Relaxed structures: Pbcn AlTaO4(010) on P3221 SiO2(01-11)

3 cells of AlTaO4(010) on 2 of SiO2(01-11), with [001] along [2-1-10]; the film is strained by +2.6% and +2.2% in the plane and −1.6% along its normal. The learned potential PET-MAD placed the film on the substrate, for up to three pairs of terminations. DFT then relaxed up to 6 Å on each side of the interface, with the rest of the substrate held and the rest of the film rigid, and the same atoms of each slab alone.

The interface (24 Al, 168 O, 36 Si and 24 Ta atoms), relaxed in r2SCAN+rVV10:
252
Lattice="4.874 0 0 0 13.6808 0 0 0 56" pbc="T T F"
O 3.545 5.478 7.579
O 1.108 12.318 7.579
O 1.809 3.472 8.378
O 4.245 10.313 8.378
Si 2.731 4.816 8.693
Si 0.294 11.656 8.693
O 4.761 1.616 8.843
O 2.324 8.456 8.843
Si 1.31 2.265 9.263
Si 3.747 9.106 9.263
O 2.303 0.99 9.392
O 4.74 7.83 9.392
Si 3.807 0.562 9.549
O 1.646 5.864 9.482
Si 1.37 7.403 9.549
O 4.083 12.705 9.482
O 3.58 4.306 10.051
O 1.143 11.146 10.051
O 1.1 2.708 10.824
O 3.537 9.549 10.824
O 4.152 0.84 11.494
O 1.715 7.68 11.494
Si 3.594 4.703 11.582
Si 1.157 11.543 11.582
O 4.586 5.973 11.866
O 2.149 12.813 11.866
Si 0.173 2.236 12.016
Si 2.61 9.077 12.016
O 2.179 5.136 12.217
O 4.616 11.976 12.217
O 4.017 3.386 12.445
Si 1.16 6.329 12.436
O 1.58 10.226 12.445
Si 3.597 13.17 12.436
O 1.107 1.922 13.272
O 3.544 8.762 13.272
O 1.107 6.646 14.012
O 3.544 13.487 14.012
Si 1.132 2.183 14.867
Si 3.569 9.024 14.867
O 4.112 5.115 15.015
O 1.675 11.955 15.015
O 2.092 3.444 15.188
O 4.529 10.285 15.188
Si 0.173 6.402 15.303
Si 2.61 13.242 15.303
O 4.529 2.519 15.418
O 2.092 9.36 15.418
O 1.675 0.849 15.59
O 4.112 7.689 15.59
Si 3.569 3.78 15.738
Si 1.132 10.621 15.738
O 1.107 6.158 16.593
O 3.544 12.998 16.593
O 3.544 4.042 17.334
O 1.107 10.882 17.334
Si 1.132 6.419 18.189
Si 3.569 13.259 18.189
O 1.675 2.51 18.337
O 4.112 9.351 18.337
O 4.529 0.84 18.509
O 2.092 7.68 18.509
Si 2.61 3.797 18.624
Si 0.173 10.638 18.624
O 4.529 6.755 18.739
O 2.092 13.595 18.739
O 1.675 5.085 18.912
O 4.112 11.925 18.912
Si 1.132 1.176 19.06
Si 3.569 8.016 19.06
O 3.544 3.553 19.915
O 1.107 10.393 19.915
O 1.107 1.437 20.655
O 3.544 8.277 20.655
O 4.06 0.006 21.495
Si 3.584 3.862 21.494
O 1.664 6.805 21.478
Si 1.111 10.696 21.496
O 4.531 5.141 21.711
O 2.082 11.97 21.655
Si 0.157 1.219 21.938
O 2.094 4.194 22.005
Si 2.581 8.057 21.952
O 4.542 11.129 22.101
O 4.195 2.564 22.248
Si 1.137 5.487 22.242
O 1.68 9.383 22.226
Si 3.51 12.375 22.244
O 0.969 0.797 23.296
O 3.345 7.734 23.337
O 1.103 5.857 23.781
O 3.258 12.855 23.761
O 2.683 2.25 24.643
O 4.641 9.471 24.698
Si 1.433 1.266 24.767
Si 3.671 8.151 24.887
O 4.175 4.39 25.015
O 1.896 11.09 25.139
Si 0.46 5.532 25.222
Si 2.943 12.304 25.243
O 0.238 2.014 25.523
Si 3.777 2.958 25.589
O 4.604 6.975 25.573
Si 0.454 10.548 25.647
O 4.468 11.94 25.686
O 2.388 8.595 25.768
O 2.007 13.659 25.799
O 1.705 4.846 26.002
O 3.213 2.874 27.173
O 0.406 9.975 27.209
Al 1.764 8.546 27.452
O 2.869 11.976 27.533
O 0.08 0.642 27.624
Al 1.561 4.267 27.63
O 0.004 5.189 27.66
O 2.857 7.161 27.672
Al 1.551 13.281 27.651
Ta 4.064 1.814 28.7
Ta 4.052 6.387 28.75
Ta 3.966 10.981 28.71
O 0.772 3.05 28.828
O 0.665 7.78 28.825
O 2.592 9.547 28.8
O 2.45 0.543 28.907
O 0.684 12.23 28.899
O 2.477 4.961 29.003
O 4.872 0.766 30.324
O 3.219 2.782 30.323
O 0.014 9.93 30.267
O 3.188 11.91 30.255
O 0.018 5.303 30.403
O 3.165 7.382 30.4
Ta 1.59 4.093 30.547
Ta 1.595 8.61 30.475
Ta 1.54 13.231 30.536
O 2.447 0.71 31.744
Al 4.035 1.807 31.687
O 0.762 2.815 31.749
Al 4.029 6.345 31.708
O 0.757 7.429 31.726
O 2.426 9.864 31.703
Al 4.035 10.883 31.665
O 0.747 11.976 31.738
O 2.442 5.277 31.776
O 0.005 0.73 33.03
O 3.187 2.844 33.03
O 0.005 5.29 33.03
O 3.187 7.404 33.03
O 0.005 9.85 33.03
O 3.187 11.965 33.03
Al 1.597 1.786 33.093
Al 1.597 6.346 33.093
Al 1.597 10.907 33.093
Ta 4.035 4.064 34.255
Ta 4.035 8.624 34.255
Ta 4.035 13.185 34.255
O 2.435 0.761 34.462
O 0.759 2.812 34.461
O 2.435 5.321 34.462
O 0.759 7.372 34.461
O 2.435 9.882 34.462
O 0.759 11.932 34.461
O 4.868 0.525 35.855
O 3.199 3.049 35.854
O 4.868 5.085 35.855
O 3.199 7.609 35.854
O 4.868 9.646 35.855
O 3.199 12.169 35.854
Ta 1.597 1.783 36.058
Ta 1.597 6.344 36.058
Ta 1.597 10.904 36.058
Al 4.036 4.066 37.222
Al 4.036 8.626 37.222
Al 4.036 13.186 37.222
O 2.427 0.571 37.293
O 0.768 2.999 37.293
O 2.427 5.131 37.293
O 0.768 7.56 37.293
O 2.427 9.692 37.293
O 0.768 12.12 37.293
O 4.864 0.572 38.564
O 3.205 2.999 38.563
Al 1.598 4.064 38.635
O 4.864 5.132 38.564
O 3.205 7.559 38.563
Al 1.598 8.624 38.635
O 4.864 9.692 38.564
O 3.205 12.12 38.563
Al 1.598 13.185 38.635
Ta 4.034 1.785 39.799
Ta 4.034 6.345 39.799
Ta 4.034 10.905 39.799
O 2.433 0.521 40.002
O 0.761 3.049 40.001
O 2.433 5.081 40.002
O 0.761 7.609 40.001
O 2.433 9.641 40.002
O 0.761 12.169 40.001
O 4.873 0.762 41.396
O 3.196 2.808 41.396
O 4.873 5.322 41.396
O 3.196 7.369 41.396
O 4.873 9.882 41.396
O 3.196 11.929 41.396
Ta 1.596 4.066 41.602
Ta 1.596 8.627 41.602
Ta 1.596 13.187 41.602
O 2.442 0.728 42.829
Al 4.034 1.784 42.764
O 0.749 2.844 42.827
O 2.442 5.288 42.829
Al 4.034 6.345 42.764
O 0.749 7.404 42.827
O 2.442 9.848 42.829
Al 4.034 10.905 42.764
O 0.749 11.964 42.827
O 0.01 0.725 44.101
O 3.184 2.849 44.1
O 0.01 5.285 44.101
O 3.184 7.41 44.1
O 0.01 9.845 44.101
O 3.184 11.97 44.1
Al 1.598 1.786 44.215
Al 1.598 6.346 44.215
Al 1.598 10.907 44.215
Ta 4.038 4.064 45.278
Ta 4.038 8.624 45.278
Ta 4.038 13.184 45.278
O 2.47 0.777 45.564
O 0.722 2.8 45.56
O 2.47 5.337 45.564
O 0.722 7.36 45.56
O 2.47 9.897 45.564
O 0.722 11.921 45.56
O 0.092 0.482 46.939
O 3.104 3.09 46.938
O 0.092 5.043 46.939
O 3.104 7.65 46.938
O 0.092 9.603 46.939
O 3.104 12.211 46.938
Ta 1.603 1.781 47.274
Ta 1.603 6.341 47.274
Ta 1.603 10.901 47.274
Al 4.039 4.063 48.092
Al 4.039 8.623 48.092
Al 4.039 13.183 48.092
O 2.697 0.716 48.421
O 0.507 2.852 48.418
O 2.697 5.277 48.421
O 0.507 7.413 48.418
O 2.697 9.837 48.421
O 0.507 11.973 48.418

The strained slab of Pbcn AlTaO4(010) alone (24 Al, 96 O and 24 Ta atoms), relaxed in r2SCAN+rVV10:
144
Lattice="4.874 0 0 0 13.6808 0 0 0 34.56" pbc="T T F"
O 0.261 0.722 6.796
O 2.94 2.86 6.798
O 0.261 5.282 6.796
O 2.94 7.42 6.799
O 0.261 9.842 6.796
O 2.94 11.981 6.799
Al 1.601 4.07 7.125
Al 1.601 8.631 7.125
Al 1.601 13.191 7.125
Ta 4.039 1.789 7.938
Ta 4.039 6.349 7.938
Ta 4.039 10.909 7.938
O 2.528 0.485 8.284
O 0.67 3.099 8.285
O 2.528 5.045 8.284
O 0.67 7.659 8.285
O 2.528 9.606 8.284
O 0.67 12.219 8.285
O 0.029 0.784 9.647
O 3.166 2.803 9.65
O 0.029 5.344 9.647
O 3.166 7.363 9.65
O 0.029 9.905 9.647
O 3.165 11.923 9.65
Ta 1.601 4.07 9.933
Ta 1.6 8.63 9.933
Ta 1.6 13.191 9.933
Al 4.035 1.791 10.992
Al 4.035 6.352 10.992
Al 4.035 10.912 10.992
O 2.448 0.733 11.115
O 0.746 2.852 11.115
O 2.448 5.293 11.114
O 0.746 7.413 11.115
O 2.448 9.853 11.115
O 0.747 11.973 11.115
O 0.006 0.736 12.381
Al 1.598 1.792 12.445
O 3.188 2.85 12.382
O 0.006 5.296 12.381
Al 1.598 6.352 12.445
O 3.188 7.41 12.382
O 0.006 9.856 12.381
Al 1.598 10.912 12.445
O 3.188 11.971 12.382
Ta 4.036 4.07 13.607
Ta 4.036 8.63 13.607
Ta 4.036 13.19 13.607
O 2.436 0.767 13.813
O 0.759 2.817 13.812
O 2.436 5.327 13.813
O 0.759 7.377 13.812
O 2.436 9.888 13.813
O 0.759 11.938 13.812
O 4.869 0.531 15.207
O 3.2 3.055 15.206
O 4.869 5.091 15.207
O 3.2 7.615 15.206
O 4.869 9.651 15.207
O 3.2 12.175 15.206
Ta 1.597 1.789 15.409
Ta 1.597 6.349 15.409
Ta 1.597 10.91 15.409
O 2.428 0.577 16.644
O 0.769 3.005 16.645
Al 4.037 4.071 16.574
O 2.428 5.137 16.644
O 0.769 7.566 16.645
Al 4.037 8.632 16.574
O 2.428 9.697 16.644
O 0.769 12.126 16.645
Al 4.037 13.192 16.574
O 4.865 0.578 17.916
O 3.206 3.005 17.915
O 4.865 5.138 17.916
O 3.206 7.565 17.915
O 4.865 9.698 17.916
O 3.206 12.126 17.915
Al 1.599 4.07 17.987
Al 1.599 8.63 17.987
Al 1.599 13.19 17.987
Ta 4.035 1.791 19.151
Ta 4.035 6.351 19.151
Ta 4.035 10.911 19.151
O 2.433 0.527 19.354
O 0.761 3.054 19.353
O 2.433 5.087 19.354
O 0.761 7.615 19.353
O 2.433 9.647 19.354
O 0.761 12.175 19.353
O 0 0.767 20.748
O 3.197 2.814 20.748
O 0 5.328 20.748
O 3.197 7.374 20.748
O 0 9.888 20.748
O 3.197 11.935 20.748
Ta 1.597 4.072 20.953
Ta 1.597 8.632 20.953
Ta 1.597 13.193 20.953
Al 4.035 1.79 22.116
Al 4.035 6.351 22.116
Al 4.035 10.911 22.116
O 2.443 0.734 22.181
O 0.75 2.85 22.178
O 2.443 5.294 22.181
O 0.75 7.41 22.178
O 2.443 9.854 22.181
O 0.75 11.97 22.178
O 0.011 0.73 23.453
O 3.185 2.855 23.452
O 0.011 5.29 23.453
O 3.185 7.415 23.452
O 0.011 9.851 23.453
O 3.185 11.976 23.452
Al 1.599 1.792 23.567
Al 1.599 6.352 23.567
Al 1.599 10.912 23.567
Ta 4.039 4.069 24.63
Ta 4.039 8.63 24.63
Ta 4.039 13.19 24.63
O 2.471 0.783 24.916
O 0.723 2.806 24.912
O 2.471 5.343 24.916
O 0.723 7.366 24.912
O 2.471 9.903 24.916
O 0.723 11.926 24.912
O 0.093 0.488 26.291
O 3.105 3.096 26.29
O 0.093 5.048 26.291
O 3.105 7.656 26.29
O 0.093 9.609 26.291
O 3.105 12.216 26.29
Ta 1.604 1.787 26.625
Ta 1.604 6.347 26.625
Ta 1.604 10.907 26.625
Al 4.04 4.069 27.443
Al 4.04 8.629 27.443
Al 4.04 13.189 27.443
O 2.698 0.722 27.772
O 0.508 2.858 27.769
O 2.698 5.282 27.772
O 0.508 7.418 27.769
O 2.698 9.843 27.772
O 0.508 11.979 27.769
